Relaxed structures: P-4m2 InGaAs2(112) [zincblende (110)] on P-3m1 MgBr2(0001)

3 cells of InGaAs2(112) on 11 of MgBr2(0001), with [20-1] along [5-4-10]; the film is strained by +0.6% and −5.0% in the plane and +2.2% along its normal. The learned potential PET-MAD placed the film on the substrate, for up to three pairs of terminations. DFT then relaxed up to 6 Å on each side of the interface, with the rest of the substrate held and the rest of the film rigid, and the same atoms of each slab alone.

The interface (66 As, 66 Br, 33 Ga, 33 In and 33 Mg atoms), relaxed in r2SCAN+rVV10:
231
Lattice="-1.9118 9.9341 0 -13.3827 -3.3114 0 0 0 53.76" pbc="T T F"
Br -11.469 -2.206 6.574
Br -13.381 1.105 6.574
Br -9.557 1.105 6.574
Br -5.733 1.105 6.574
Br -1.91 1.105 6.574
Br -11.469 4.416 6.574
Br -7.645 4.416 6.574
Br -3.821 4.416 6.574
Br -9.557 7.728 6.574
Br -5.733 7.728 6.574
Br -1.91 7.728 6.574
Mg -11.471 0.002 8.077
Mg -7.647 0.002 8.077
Mg -3.823 0.002 8.077
Mg 0 0.002 8.077
Mg -13.382 3.314 8.077
Mg -9.559 3.314 8.077
Mg -5.735 3.314 8.077
Mg -1.912 3.314 8.077
Mg -11.471 6.625 8.077
Mg -7.647 6.625 8.077
Mg -3.823 6.625 8.077
Br -13.38 -1.103 9.572
Br -9.557 -1.103 9.572
Br -5.733 -1.103 9.572
Br -11.468 2.209 9.572
Br -7.645 2.209 9.572
Br -3.821 2.209 9.572
Br -13.38 5.52 9.572
Br -9.557 5.52 9.572
Br -5.733 5.52 9.572
Br -1.909 5.52 9.572
Br -3.821 8.832 9.572
Br -11.471 -2.208 12.832
Br -13.383 1.104 12.832
Br -9.559 1.104 12.832
Br -5.735 1.104 12.832
Br -1.912 1.104 12.832
Br -11.471 4.415 12.832
Br -7.647 4.415 12.832
Br -3.824 4.415 12.832
Br -9.559 7.726 12.832
Br -5.735 7.726 12.832
Br -1.912 7.726 12.832
Mg -11.471 0 14.329
Mg -7.647 0 14.329
Mg -3.824 0 14.329
Mg 0 0 14.329
Mg -13.383 3.311 14.329
Mg -9.559 3.311 14.329
Mg -5.735 3.311 14.329
Mg -1.912 3.311 14.329
Mg -11.471 6.623 14.329
Mg -7.647 6.623 14.329
Mg -3.824 6.623 14.329
Br -13.383 -1.104 15.827
Br -9.559 -1.104 15.827
Br -5.735 -1.104 15.827
Br -11.471 2.208 15.827
Br -7.647 2.208 15.827
Br -3.824 2.208 15.827
Br -13.383 5.519 15.827
Br -9.559 5.519 15.827
Br -5.735 5.519 15.827
Br -1.912 5.519 15.827
Br -3.824 8.83 15.827
Br -11.48 -2.217 19.029
Br -13.409 1.119 19.047
Br -9.564 1.091 19.033
Br -7.649 4.413 19.047
Br -1.932 7.712 19.038
Br -5.747 1.094 19.075
Br -1.939 1.114 19.053
Br -11.489 4.415 19.052
Br -3.849 4.409 19.061
Br -9.574 7.727 19.064
Br -5.755 7.737 19.059
Mg -11.477 0.003 20.51
Mg -0.013 -0.002 20.515
Mg -9.566 3.304 20.523
Mg -7.658 6.625 20.546
Mg -3.841 6.626 20.548
Mg -7.665 -0.012 20.573
Mg -3.841 0.005 20.578
Mg -13.406 3.311 20.561
Mg -5.755 3.304 20.574
Mg -1.939 3.318 20.555
Mg -11.494 6.612 20.56
Br -13.372 -1.082 22.006
Br -11.467 2.21 22.035
Br -7.682 2.191 22.039
Br -13.426 5.514 22.041
Br -9.554 5.509 22.039
Br -3.819 8.844 22.034
Br -9.596 -1.123 22.052
Br -5.751 -1.112 22.088
Br -3.841 2.21 22.084
Br -5.75 5.528 22.053
Br -1.946 5.518 22.07
As -6.28 3.46 25.243
As -1.216 1.242 25.254
As -11.394 5.672 25.252
As -8.012 -0.072 25.409
As -13.125 2.13 25.418
As -4.845 7.64 25.419
In -12.726 -0.395 25.939
In -4.415 5.128 25.949
In -9.522 7.342 25.941
Ga -6.05 1.19 26.069
Ga -11.157 3.396 26.064
Ga -2.883 8.908 26.073
In -2.288 1.883 27.587
In -7.376 4.099 27.569
In -12.485 6.306 27.576
Ga -8.999 0.219 27.658
As -4.431 0.413 27.68
Ga -14.095 2.422 27.671
As -9.523 2.628 27.667
As -14.629 4.83 27.673
Ga -5.813 7.938 27.672
As -11.075 -1.067 27.818
As -2.783 4.445 27.833
As -7.888 6.656 27.827
As -7.784 -0.378 29.737
As -12.873 1.831 29.742
As -4.591 7.347 29.743
Ga -12.366 -0.575 29.862
In -5.667 1.119 29.868
As -1.069 1.461 29.89
In -10.755 3.329 29.862
As -6.173 3.669 29.883
Ga -4.086 4.941 29.866
As -11.272 5.876 29.884
Ga -9.186 7.15 29.864
In -2.475 8.846 29.866
As -11.119 -1.196 31.876
As -2.835 4.323 31.876
As -7.933 6.531 31.876
In -8.992 0.273 31.961
Ga -2.314 1.924 31.966
In -14.09 2.48 31.961
Ga -7.412 4.132 31.966
Ga -12.51 6.34 31.966
In -5.805 7.999 31.961
As -4.37 0.619 32.051
As -9.469 2.826 32.051
As -14.567 5.034 32.051
As -1.07 1.317 34.001
As -6.168 3.525 34.001
As -11.266 5.733 34.001
In -12.325 -0.525 34.086
Ga -5.647 1.126 34.091
Ga -10.745 3.334 34.091
In -4.041 4.994 34.086
In -9.139 7.201 34.086
Ga -2.461 8.853 34.091
As -7.704 -0.179 34.176
As -12.802 2.028 34.176
As -4.518 7.547 34.176
As -4.404 0.519 36.126
As -9.502 2.727 36.126
As -14.6 4.934 36.126
Ga -8.981 0.328 36.216
In -2.276 1.988 36.211
Ga -14.079 2.536 36.216
In -7.374 4.195 36.211
In -12.472 6.403 36.211
Ga -5.794 8.055 36.216
As -11.037 -0.978 36.301
As -2.753 4.541 36.301
As -7.851 6.749 36.301
Ga -12.314 -0.47 38.341
As -7.737 -0.279 38.251
In -5.609 1.19 38.336
As -12.835 1.929 38.251
In -10.708 3.397 38.336
Ga -4.029 5.049 38.341
Ga -9.128 7.256 38.341
As -4.551 7.447 38.251
In -2.423 8.916 38.336
As -0.988 1.536 38.426
As -6.086 3.743 38.426
As -11.184 5.951 38.426
As -11.07 -1.077 40.376
As -2.786 4.442 40.376
As -7.884 6.649 40.376
In -8.943 0.391 40.461
Ga -2.265 2.043 40.466
In -14.041 2.599 40.461
Ga -7.363 4.25 40.466
Ga -12.461 6.458 40.466
In -5.757 8.118 40.461
As -4.322 0.737 40.551
As -9.42 2.945 40.551
As -14.518 5.152 40.551
As -1.068 1.446 42.534
As -6.166 3.654 42.534
As -11.264 5.861 42.534
In -12.304 -0.418 42.553
Ga -5.613 1.256 42.57
Ga -10.711 3.464 42.57
In -4.02 5.101 42.553
In -9.118 7.308 42.553
Ga -2.427 8.983 42.57
As -7.67 -0.067 42.687
As -12.769 2.141 42.687
As -4.484 7.66 42.687
As -4.358 0.622 44.598
As -9.456 2.83 44.598
As -14.554 5.037 44.598
As -10.996 -0.875 44.76
Ga -8.933 0.43 44.774
In -2.214 2.083 44.837
Ga -14.031 2.638 44.774
In -7.312 4.29 44.837
As -2.711 4.644 44.76
In -12.41 6.498 44.837
As -7.809 6.852 44.76
Ga -5.746 8.157 44.774
Ga -12.657 -0.191 46.377
Ga -4.372 5.328 46.377
Ga -9.47 7.536 46.377
In -5.976 1.409 46.45
In -11.074 3.617 46.45
In -2.789 9.136 46.45
As -8.023 -0.098 47.016
As -13.121 2.109 47.016
As -4.836 7.628 47.016
As -1.053 1.697 47.194
As -6.151 3.905 47.194
As -11.249 6.112 47.194

The strained slab of P-4m2 InGaAs2(112) [zincblende (110)] alone (66 As, 33 Ga and 33 In atoms), relaxed in r2SCAN+rVV10:
132
Lattice="-1.9118 9.9341 0 -13.3827 -3.3114 0 0 0 35.84" pbc="T T F"
As -1.194 1.258 6.934
As -6.293 3.465 6.934
As -11.391 5.673 6.934
As -8.022 -0.075 7.119
As -13.12 2.133 7.119
As -4.836 7.652 7.119
In -12.719 -0.384 7.667
In -4.435 5.135 7.666
In -9.533 7.343 7.667
Ga -6.062 1.198 7.773
Ga -11.16 3.405 7.773
Ga -2.875 8.924 7.773
In -2.282 1.898 9.269
In -7.38 4.106 9.269
In -12.478 6.314 9.269
Ga -8.998 0.229 9.369
As -4.428 0.43 9.381
Ga -14.096 2.437 9.369
As -9.527 2.638 9.381
As -14.625 4.845 9.381
Ga -5.812 7.956 9.369
As -11.068 -1.063 9.538
As -2.784 4.456 9.538
As -7.882 6.664 9.538
As -7.774 -0.367 11.443
As -12.872 1.841 11.443
As -4.588 7.359 11.443
Ga -12.366 -0.567 11.574
In -5.657 1.132 11.575
As -1.07 1.472 11.585
In -10.755 3.339 11.575
As -6.168 3.679 11.585
Ga -4.081 4.952 11.574
As -11.266 5.887 11.585
Ga -9.179 7.159 11.574
In -2.471 8.858 11.575
As -11.108 -1.182 13.582
As -2.823 4.337 13.582
As -7.921 6.545 13.582
In -8.98 0.287 13.666
Ga -2.302 1.939 13.671
In -14.078 2.495 13.666
Ga -7.4 4.146 13.671
Ga -12.498 6.354 13.671
In -5.794 8.013 13.666
As -4.359 0.633 13.757
As -9.457 2.84 13.757
As -14.555 5.048 13.757
As -1.058 1.332 15.707
As -6.157 3.539 15.707
As -11.255 5.747 15.707
In -12.314 -0.511 15.791
Ga -5.635 1.14 15.797
Ga -10.734 3.348 15.797
In -4.029 5.008 15.791
In -9.127 7.215 15.791
Ga -2.449 8.867 15.797
As -7.692 -0.165 15.882
As -12.79 2.042 15.882
As -4.506 7.561 15.882
As -4.392 0.533 17.831
As -9.49 2.741 17.831
As -14.588 4.948 17.831
Ga -8.969 0.342 17.922
In -2.264 2.002 17.916
Ga -14.067 2.55 17.922
In -7.362 4.209 17.916
In -12.461 6.417 17.916
Ga -5.782 8.069 17.922
As -11.026 -0.963 18.007
As -2.741 4.555 18.007
As -7.839 6.763 18.007
Ga -12.302 -0.456 20.047
As -7.725 -0.265 19.956
In -5.598 1.204 20.041
As -12.823 1.943 19.956
In -10.696 3.411 20.041
Ga -4.018 5.063 20.047
Ga -9.116 7.27 20.047
As -4.539 7.462 19.956
In -2.412 8.93 20.041
As -0.976 1.55 20.132
As -6.075 3.757 20.132
As -11.173 5.965 20.132
As -11.059 -1.063 22.081
As -2.774 4.456 22.081
As -7.872 6.663 22.081
In -8.931 0.405 22.166
Ga -2.253 2.057 22.172
In -14.029 2.613 22.166
Ga -7.351 4.265 22.172
Ga -12.449 6.472 22.172
In -5.745 8.132 22.166
As -4.31 0.751 22.257
As -9.408 2.959 22.257
As -14.506 5.166 22.257
As -1.056 1.46 24.24
As -6.154 3.668 24.24
As -11.253 5.876 24.24
In -12.293 -0.404 24.259
Ga -5.602 1.27 24.275
Ga -10.7 3.478 24.275
In -4.008 5.115 24.259
In -9.107 7.323 24.259
Ga -2.415 8.997 24.275
As -7.659 -0.053 24.393
As -12.757 2.155 24.393
As -4.473 7.674 24.393
As -4.346 0.636 26.304
As -9.444 2.844 26.304
As -14.542 5.051 26.304
As -10.984 -0.861 26.466
Ga -8.921 0.444 26.479
In -2.202 2.097 26.542
Ga -14.019 2.652 26.479
In -7.3 4.304 26.542
As -2.699 4.658 26.466
In -12.399 6.512 26.542
As -7.798 6.866 26.466
Ga -5.735 8.171 26.479
Ga -12.645 -0.177 28.083
Ga -4.36 5.342 28.083
Ga -9.459 7.55 28.083
In -5.964 1.423 28.156
In -11.062 3.631 28.156
In -2.778 9.15 28.156
As -8.011 -0.084 28.722
As -13.109 2.123 28.722
As -4.825 7.642 28.722
As -1.041 1.711 28.899
As -6.139 3.919 28.899
As -11.237 6.126 28.899
